Relaxed structures: P6/mmm NbB2(0001) on P63/mmc Ru(0001)

3 cells of NbB2(0001) on 4 of Ru(0001), with [01-10] along [11-20]; the film is strained by +0.6% and +0.6% in the plane and −0.3% along its normal. The learned potential PET-MAD placed the film on the substrate, for up to three pairs of terminations. DFT then relaxed up to 6 Å on each side of the interface, with the rest of the substrate held and the rest of the film rigid, and the same atoms of each slab alone.

The interface (24 B, 12 Nb and 24 Ru atoms), relaxed in r2SCAN+rVV10:
60
Lattice="5.3983 0 0 -2.6992 4.6751 0 0 0 38.4" pbc="T T F"
Ru 0.001 1.557 7.032
Ru 2.7 1.557 7.032
Ru -1.349 3.895 7.032
Ru 1.35 3.895 7.032
Ru 1.35 0.779 9.084
Ru 4.049 0.779 9.084
Ru 0 3.117 9.084
Ru 2.699 3.117 9.084
Ru -0.001 1.557 11.236
Ru 2.699 1.557 11.236
Ru -1.35 3.895 11.236
Ru 1.349 3.895 11.236
Ru 1.332 0.789 13.363
Ru 4.038 0.779 13.363
Ru -0.01 3.123 13.377
Ru 2.698 3.123 13.359
Ru -0.04 1.558 15.473
Ru 2.691 1.558 15.479
Ru -1.339 3.93 15.47
Ru 1.364 3.872 15.475
Ru 3.938 0.692 17.605
Ru 1.314 0.901 17.606
Ru -0.014 3.118 17.604
Ru 2.805 3.088 17.598
Nb -0.863 1.577 19.881
Nb 1.753 3.116 19.88
Nb -0.887 4.62 19.882
B 2.7 1.546 21.44
B 0.906 1.543 21.468
B 0.001 3.104 21.495
B 3.595 3.103 21.466
B 0.902 4.669 21.468
B 2.699 4.663 21.454
Nb 4.5 1.545 23.142
Nb 1.801 3.108 23.145
Nb -0.898 4.663 23.146
B 0.901 1.547 24.784
B 2.7 1.547 24.784
B 0.001 3.105 24.784
B 3.6 3.105 24.784
B 0.901 4.664 24.784
B 2.7 4.664 24.784
Nb 4.5 1.547 26.439
Nb 1.801 3.105 26.439
Nb -0.899 4.664 26.439
B 0.9 1.545 28.092
B 2.698 1.545 28.092
B -0.001 3.103 28.092
B 3.599 3.103 28.092
B 0.9 4.661 28.092
B 2.698 4.662 28.092
Nb 4.498 1.543 29.758
Nb 1.799 3.101 29.758
Nb -0.901 4.66 29.758
B 0.898 1.544 31.383
B 2.698 1.543 31.381
B -0.001 3.101 31.381
B 3.597 3.103 31.383
B 0.898 4.661 31.383
B 2.698 4.659 31.381

The strained slab of P6/mmm NbB2(0001) alone (24 B and 12 Nb atoms), relaxed in r2SCAN+rVV10:
36
Lattice="5.3983 0 0 -2.6992 4.6751 0 0 0 25.6" pbc="T T F"
Nb -0.895 1.55 7.11
Nb 1.804 3.108 7.11
Nb -0.895 4.666 7.11
B 2.703 1.548 8.59
B 0.905 1.551 8.59
B -1.794 3.109 8.59
B 0.004 3.107 8.59
B 0.905 4.667 8.59
B 2.703 4.665 8.59
Nb -0.895 1.55 10.27
Nb 1.804 3.108 10.27
Nb -0.895 4.666 10.27
B 0.904 1.55 11.919
B 2.704 1.55 11.919
B -1.795 3.108 11.919
B 0.005 3.108 11.919
B -2.694 4.666 11.919
B 0.904 4.666 11.919
Nb -0.895 1.55 13.574
Nb 1.804 3.108 13.574
Nb -0.895 4.666 13.574
B 0.903 1.547 15.227
B 2.702 1.548 15.227
B 0.003 3.106 15.227
B 3.602 3.106 15.227
B 0.903 4.664 15.227
B 2.702 4.664 15.227
Nb 4.501 1.546 16.893
Nb 1.802 3.104 16.893
Nb -0.897 4.662 16.893
B 0.902 1.547 18.518
B 2.701 1.546 18.517
B 0.002 3.104 18.517
B 3.601 3.105 18.518
B 0.902 4.664 18.518
B 2.701 4.662 18.517

The interface (24 B, 12 Nb and 24 Ru atoms), relaxed in r2SCAN+rVV10:
60
Lattice="5.3983 0 0 -2.6992 4.6751 0 0 0 38.4" pbc="T T F"
Ru 0.001 1.557 7.21
Ru 2.7 1.557 7.21
Ru -1.349 3.895 7.21
Ru 1.35 3.895 7.21
Ru 1.35 0.779 9.263
Ru 4.049 0.779 9.263
Ru 0 3.117 9.263
Ru 2.699 3.117 9.263
Ru -0.001 1.557 11.414
Ru 2.699 1.557 11.414
Ru -1.35 3.895 11.414
Ru 1.349 3.895 11.414
Ru 1.344 0.781 13.537
Ru 4.035 0.779 13.539
Ru -0.008 3.125 13.539
Ru 2.69 3.12 13.555
Ru -0.001 1.556 15.625
Ru 2.697 1.595 15.659
Ru -1.384 3.876 15.657
Ru 1.381 3.875 15.66
Ru 1.314 0.795 17.692
Ru 4.065 0.8 17.688
Ru -0.014 3.086 17.688
Ru 2.695 3.114 18.293
B 0.894 0.015 19.745
B 4.479 0.018 19.744
B 1.779 1.548 19.745
B 3.595 1.544 19.747
B -0.893 3.119 19.747
B 0.87 3.117 19.744
Nb 2.686 0.003 21.417
Nb -0.01 1.559 21.425
Nb 2.689 3.118 21.433
B 4.49 0.001 23.045
B 1.791 1.564 23.044
B 3.586 1.56 23.045
B -0.912 3.12 23.045
B 0.89 3.116 23.045
B -1.813 4.672 23.044
Nb 2.689 0.001 24.697
Nb -0.011 1.56 24.697
Nb 2.688 3.118 24.697
B 0.889 0.001 26.352
B 4.488 0.001 26.352
B 1.789 1.56 26.352
B 3.588 1.56 26.352
B -0.91 3.118 26.352
B 0.889 3.118 26.352
Nb 2.69 0.001 27.983
Nb -0.01 1.56 27.983
Nb 2.69 3.118 27.983
B 0.889 0.001 29.703
B 4.488 0 29.701
B 1.789 1.558 29.701
B 3.588 1.559 29.703
B -0.91 3.117 29.701
B 0.889 3.118 29.703
Nb 2.691 0.001 31.189
Nb -0.008 1.559 31.189
Nb 2.691 3.117 31.189

The strained slab of P6/mmm NbB2(0001) alone (24 B and 12 Nb atoms), relaxed in r2SCAN+rVV10:
36
Lattice="5.3983 0 0 -2.6992 4.6751 0 0 0 25.6" pbc="T T F"
B 1.793 1.555 7.108
B 3.594 1.559 7.107
B -0.905 3.115 7.108
B 0.896 3.116 7.108
B -1.804 4.674 7.108
B 1.793 4.673 7.108
Nb -0.005 1.557 8.763
Nb 2.694 3.116 8.763
Nb -0.005 4.674 8.764
B 1.795 1.558 10.37
B 3.594 1.557 10.37
B -0.904 3.116 10.37
B 0.894 3.115 10.37
B -1.805 4.673 10.37
B 1.795 4.675 10.37
Nb -0.005 1.557 12.026
Nb 2.694 3.116 12.026
Nb -0.005 4.674 12.026
B 1.794 1.557 13.681
B 3.594 1.557 13.681
B -0.905 3.116 13.681
B 0.895 3.116 13.681
B -1.804 4.674 13.681
B 1.794 4.674 13.681
Nb -0.004 1.558 15.312
Nb 2.695 3.116 15.312
Nb -0.004 4.674 15.312
B 1.795 1.556 17.03
B 3.594 1.557 17.032
B -0.904 3.115 17.03
B 0.894 3.115 17.032
B -1.805 4.674 17.032
B 1.795 4.673 17.03
Nb -0.002 1.557 18.518
Nb 2.697 3.115 18.518
Nb -0.002 4.674 18.518
